Relaxed crystal structures

Ni3InP5 (P4/mbm), relaxed in r2SCAN+rVV10:
{"group": "P4/mbm", "cell": {"a": 5.631, "c": 9.016}, "sites": [["Ni", "2c", 0, 0.5, 0.5], ["Ni", "4e", 0, 0, 0.2875], ["In", "2a", 0, 0, 0], ["P", "2d", 0, 0.5, 0], ["P", "8k", 0.141, 0.641, 0.2927]]}

Ni3InP5 (P212121), relaxed in r2SCAN+rVV10:
{"group": "P2_12_12_1", "cell": {"a": 5.539, "b": 5.522, "c": 16.96}, "sites": [["Ni", "4a", 0.0357, 0.067, 0.0007], ["Ni", "4a", -0.0068, 0.0453, 0.3312], ["Ni", "4a", 0.002, -0.0468, 0.6773], ["P", "4a", 0.3968, 0.4123, 0.1279], ["In", "4a", 0.3544, 0.3651, 0.4525], ["P", "4a", 0.3859, 0.3391, 0.7942], ["P", "4a", 0.6192, 0.6624, 0.2013], ["P", "4a", 0.6076, 0.5972, 0.5523], ["P", "4a", 0.6249, 0.565, 0.8699]]}

Ni3InP5 (Pmn21), relaxed in r2SCAN+rVV10:
{"group": "Pmn2_1", "cell": {"a": 3.44, "b": 70.024, "c": 4.342}, "sites": [["Ni", "2a", 0, -0.3305, -0.0036], ["Ni", "2a", 0, -0.2527, -0.0031], ["Ni", "2a", 0, -0.175, -0.003], ["Ni", "2a", 0, -0.0972, -0.0029], ["Ni", "2a", 0, -0.0194, -0.0029], ["Ni", "2a", 0, 0.0583, -0.0029], ["Ni", "2a", 0, 0.1361, -0.003], ["Ni", "2a", 0, 0.2138, -0.0029], ["Ni", "2a", 0, 0.2916, -0.0027], ["Ni", "2a", 0, 0.3686, 0], ["Ni", "2a", 0, -0.4102, 0.1677], ["Ni", "2a", 0, -0.4347, 0.6623], ["In", "2a", 0, 0.4042, 0.1867], ["In", "2a", 0, 0.4375, 0.6711], ["In", "2a", 0, 0.4664, 0.1718], ["In", "2a", 0, -0.4873, 0.1721], ["P", "2a", 0, 0.34, 0.7946], ["P", "2a", 0, 0.3212, 0.1941], ["P", "2a", 0, 0.2622, 0.7971], ["P", "2a", 0, 0.2433, 0.1964], ["P", "2a", 0, 0.1844, 0.7971], ["P", "2a", 0, 0.1655, 0.1972], ["P", "2a", 0, 0.1067, 0.797], ["P", "2a", 0, 0.0877, 0.1972], ["P", "2a", 0, 0.0289, 0.7971], ["P", "2a", 0, 0.01, 0.1971], ["P", "2a", 0, -0.0488, 0.797], ["P", "2a", 0, -0.0678, 0.1971], ["P", "2a", 0, -0.1266, 0.7969], ["P", "2a", 0, -0.1455, 0.197], ["P", "2a", 0, -0.2044, 0.7971], ["P", "2a", 0, -0.2233, 0.1969], ["P", "2a", 0, -0.2822, 0.7985], ["P", "2a", 0, -0.3012, 0.1969], ["P", "2a", 0, -0.3612, 0.8046], ["P", "2a", 0, -0.3797, 0.2215]]}

Ni3InP5 (P21), relaxed in r2SCAN+rVV10:
{"group": "P2_1", "cell": {"a": 5.497, "b": 5.448, "c": 37.945, "beta": 89.9}, "sites": [["Ni", "2a", 0.0003, 0.501, 0.0356], ["Ni", "2a", 0.4992, 0.0009, 0.0356], ["Ni", "2a", -0.0033, 0.001, 0.1074], ["Ni", "2a", 0.5014, 0.5011, 0.1071], ["Ni", "2a", 0.0032, 0.5, 0.1764], ["Ni", "2a", 0.4929, 0.0016, 0.1763], ["Ni", "2a", 0.7007, 0.6352, 0.2494], ["Ni", "2a", 0.78, 0.1445, 0.2538], ["Ni", "2a", 0.2238, 0.1683, 0.2708], ["Ni", "2a", 0.2714, 0.6659, 0.2689], ["Ni", "2a", 0.2501, 0.1348, 0.4998], ["Ni", "2a", 0.2506, 0.6363, 0.4902], ["In", "2a", 0.2491, 0.1338, 0.3377], ["In", "2a", 0.749, 0.6313, 0.3391], ["In", "2a", 0.251, 0.6371, 0.4235], ["In", "2a", 0.751, 0.1353, 0.4213], ["P", "2a", 0.3833, 0.3848, 0.0194], ["P", "2a", 0.1166, 0.8848, 0.0194], ["P", "2a", 0.6167, 0.6162, 0.052], ["P", "2a", 0.8826, 0.116, 0.052], ["P", "2a", 0.3798, 0.1186, 0.0904], ["P", "2a", 0.1186, 0.6189, 0.0905], ["P", "2a", 0.6128, 0.8853, 0.1221], ["P", "2a", 0.8853, 0.3846, 0.1222], ["P", "2a", 0.3841, 0.3882, 0.1633], ["P", "2a", 0.1103, 0.8895, 0.1642], ["P", "2a", 0.6335, 0.635, 0.1918], ["P", "2a", 0.8604, 0.1341, 0.1938], ["P", "2a", 0.0386, 0.4379, 0.2359], ["P", "2a", 0.4545, -0.0583, 0.2353], ["P", "2a", 0.9625, -0.1236, 0.2898], ["P", "2a", 0.5383, 0.3815, 0.29], ["P", "2a", 0.0084, 0.3877, 0.3806], ["P", "2a", 0.4948, -0.1158, 0.3802], ["P", "2a", -0.0219, -0.0939, 0.4712], ["P", "2a", 0.5215, 0.3647, 0.471]]}

Ni3InP5 (Pmn21), relaxed in r2SCAN+rVV10:
{"group": "Pmn2_1", "cell": {"a": 3.413, "b": 71.58, "c": 4.349}, "sites": [["Ni", "2a", 0, -0.3235, -0.0036], ["Ni", "2a", 0, -0.2474, -0.0046], ["Ni", "2a", 0, -0.1712, -0.0047], ["Ni", "2a", 0, -0.0951, -0.0048], ["Ni", "2a", 0, -0.019, -0.0048], ["Ni", "2a", 0, 0.0571, -0.0048], ["Ni", "2a", 0, 0.1332, -0.0048], ["Ni", "2a", 0, 0.2093, -0.0046], ["Ni", "2a", 0, 0.2854, -0.0039], ["Ni", "2a", 0, 0.3609, 0], ["Ni", "2a", 0, -0.4014, 0.1806], ["Ni", "2a", 0, -0.4572, 0.2013], ["In", "2a", 0, 0.3962, 0.2011], ["In", "2a", 0, 0.4285, 0.7032], ["In", "2a", 0, 0.4581, 0.2019], ["In", "2a", 0, 0.4886, 0.701], ["P", "2a", 0, 0.3329, 0.7962], ["P", "2a", 0, 0.3144, 0.1931], ["P", "2a", 0, 0.2567, 0.7964], ["P", "2a", 0, 0.2381, 0.1941], ["P", "2a", 0, 0.1805, 0.7963], ["P", "2a", 0, 0.162, 0.1945], ["P", "2a", 0, 0.1044, 0.7961], ["P", "2a", 0, 0.0858, 0.1944], ["P", "2a", 0, 0.0283, 0.7961], ["P", "2a", 0, 0.0097, 0.1944], ["P", "2a", 0, -0.0478, 0.7961], ["P", "2a", 0, -0.0664, 0.1943], ["P", "2a", 0, -0.1239, 0.796], ["P", "2a", 0, -0.1425, 0.1943], ["P", "2a", 0, -0.2, 0.7964], ["P", "2a", 0, -0.2186, 0.1943], ["P", "2a", 0, -0.2762, 0.798], ["P", "2a", 0, -0.2949, 0.1951], ["P", "2a", 0, -0.3537, 0.8069], ["P", "2a", 0, -0.3716, 0.2212]]}

Ni3P4 (Pmn21), no spin, relaxed in r2SCAN+rVV10:
{"group": "Pmn2_1", "cell": {"a": 3.427, "b": 12.092, "c": 4.366}, "sites": [["Ni", "2a", 0, -0.112, -0.0011], ["Ni", "2a", 0, 0.3336, 0], ["Ni", "2a", 0, 0.5196, 0.7227], ["P", "2a", 0, 0.1673, 0.7999], ["P", "2a", 0, 0.0577, 0.1987], ["P", "2a", 0, -0.2864, 0.8014], ["P", "2a", 0, -0.3999, 0.2043]]}

Ni3InP5 (Pm), relaxed in r2SCAN+rVV10:
{"group": "Pm", "cell": {"a": 4.342, "b": 3.441, "c": 69.836, "beta": 90.56}, "sites": [["Ni", "1a", 0, 0, -0.3305], ["Ni", "1a", 0.0119, 0, -0.2526], ["Ni", "1a", 0.0243, 0, -0.1746], ["Ni", "1a", 0.0367, 0, -0.0966], ["Ni", "1a", 0.0491, 0, -0.0187], ["Ni", "1a", 0.0614, 0, 0.0593], ["Ni", "1a", 0.0738, 0, 0.1372], ["Ni", "1a", 0.0861, 0, 0.2152], ["Ni", "1a", 0.0986, 0, 0.2931], ["Ni", "1a", 0.113, 0, 0.3704], ["Ni", "1b", 0.6039, 0.5, 0.3322], ["Ni", "1b", 0.5921, 0.5, 0.2542], ["Ni", "1b", 0.5799, 0.5, 0.1762], ["Ni", "1b", 0.5676, 0.5, 0.0983], ["Ni", "1b", 0.5553, 0.5, 0.0203], ["Ni", "1b", 0.5429, 0.5, -0.0577], ["Ni", "1b", 0.5305, 0.5, -0.1356], ["Ni", "1b", 0.5181, 0.5, -0.2136], ["Ni", "1b", 0.5056, 0.5, -0.2915], ["Ni", "1b", 0.4986, 0.5, -0.3691], ["Ni", "1b", 0.7877, 0.5, 0.4119], ["Ni", "1b", 0.2921, 0.5, 0.4371], ["Ni", "1b", 0.8294, 0.5, 0.4687], ["Ni", "1b", 0.3462, 0.5, 0.4969], ["In", "1a", 0.3095, 0, 0.4062], ["In", "1a", 0.8087, 0, 0.4391], ["In", "1a", 0.3241, 0, 0.4678], ["In", "1a", 0.8373, 0, 0.4983], ["In", "1a", 0.3416, 0, 0.5277], ["In", "1b", 0.8404, 0.5, 0.5496], ["In", "1a", 0.3215, 0, 0.5741], ["In", "1b", 0.796, 0.5, 0.5979], ["P", "1a", 0.9038, 0, 0.3417], ["P", "1a", 0.3004, 0, 0.3229], ["P", "1a", 0.8938, 0, 0.2637], ["P", "1a", 0.2902, 0, 0.2447], ["P", "1a", 0.8814, 0, 0.1857], ["P", "1a", 0.2786, 0, 0.1667], ["P", "1a", 0.869, 0, 0.1078], ["P", "1a", 0.2662, 0, 0.0888], ["P", "1a", 0.8567, 0, 0.0298], ["P", "1a", 0.2538, 0, 0.0108], ["P", "1a", 0.8443, 0, -0.0482], ["P", "1a", 0.2415, 0, -0.0672], ["P", "1a", 0.8319, 0, -0.1261], ["P", "1a", 0.2291, 0, -0.1451], ["P", "1a", 0.8196, 0, -0.2041], ["P", "1a", 0.2165, 0, -0.2231], ["P", "1a", 0.8082, 0, -0.2821], ["P", "1a", 0.2042, 0, -0.3011], ["P", "1a", 0.8045, 0, -0.361], ["P", "1a", 0.212, 0, -0.3799], ["P", "1b", 0.2967, 0.5, -0.3401], ["P", "1b", 0.6995, 0.5, -0.3212], ["P", "1b", 0.3105, 0.5, -0.2621], ["P", "1b", 0.7131, 0.5, -0.2431], ["P", "1b", 0.3228, 0.5, -0.1841], ["P", "1b", 0.726, 0.5, -0.1651], ["P", "1b", 0.3351, 0.5, -0.1061], ["P", "1b", 0.7383, 0.5, -0.0871], ["P", "1b", 0.3475, 0.5, -0.0282], ["P", "1b", 0.7506, 0.5, -0.0092], ["P", "1b", 0.3599, 0.5, 0.0498], ["P", "1b", 0.763, 0.5, 0.0688], ["P", "1b", 0.3721, 0.5, 0.1277], ["P", "1b", 0.7753, 0.5, 0.1467], ["P", "1b", 0.3846, 0.5, 0.2057], ["P", "1b", 0.7874, 0.5, 0.2247], ["P", "1b", 0.3983, 0.5, 0.2838], ["P", "1b", 0.7998, 0.5, 0.3028], ["P", "1b", 0.4166, 0.5, 0.363], ["P", "1b", 0.8357, 0.5, 0.3814]]}

Ni3InP5 (P2/m), relaxed in r2SCAN+rVV10:
{"group": "P2/m", "cell": {"a": 7.383, "b": 3.45, "c": 10.504, "beta": 99.86}, "sites": [["In", "2m", 1.0022, 0, 0.8683], ["Ni", "2m", 0.3389, 0, 0.1637], ["Ni", "1c", 0, 0, 0.5], ["Ni", "2n", 0.2161, 0.5, 0.8104], ["Ni", "1h", 0.5, 0.5, 0.5], ["P", "2m", 0.3206, 0, 0.5511], ["P", "2m", 0.3693, 0, 0.7606], ["P", "2n", 0.6436, 0.5, 0.982], ["P", "2n", 0.9842, 0.5, 0.6416], ["P", "2n", 0.697, 0.5, 0.6967]]}

Ni3InP5 (P2/m), no spin, relaxed in r2SCAN+rVV10:
{"group": "P2/m", "cell": {"a": 7.486, "b": 3.353, "c": 10.587, "beta": 98.07}, "sites": [["P", "2m", 0.9784, 0, 0.8971], ["Ni", "2m", 0.3104, 0, 0.1633], ["Ni", "1c", 0, 0, 0.5], ["Ni", "2n", 0.139, 0.5, 0.8447], ["Ni", "1h", 0.5, 0.5, 0.5], ["P", "2m", 0.3089, 0, 0.5347], ["In", "2m", 0.3592, 0, 0.7758], ["P", "2n", 0.6456, 0.5, 0.978], ["P", "2n", 0.9811, 0.5, 0.6482], ["P", "2n", 0.696, 0.5, 0.6921]]}

Ni3InP5 (Pmn21), relaxed in r2SCAN+rVV10:
{"group": "Pmn2_1", "cell": {"a": 3.413, "b": 28.156, "c": 5.461}, "sites": [["Ni", "2a", 0, 0.0389, 0.0006], ["Ni", "2a", 0, 0.1938, 0.0003], ["Ni", "2a", 0, 0.3439, 0.0046], ["Ni", "2a", 0, 0.5685, 0.9115], ["Ni", "2a", 0, 0.7276, 0.9986], ["Ni", "2a", 0, 0.8834, 0.0006], ["In", "2a", 0, 0.4922, 0.6231], ["In", "2a", 0, 0.5902, 0.3877], ["P", "2a", 0, 0.0081, 0.6223], ["P", "2a", 0, 0.0698, 0.3788], ["P", "2a", 0, 0.1639, 0.6215], ["P", "2a", 0, 0.2258, 0.3778], ["P", "2a", 0, 0.3227, 0.6177], ["P", "2a", 0, 0.3833, 0.3547], ["P", "2a", 0, 0.6985, 0.6238], ["P", "2a", 0, 0.7592, 0.3764], ["P", "2a", 0, 0.8525, 0.623], ["P", "2a", 0, 0.9141, 0.3791]]}
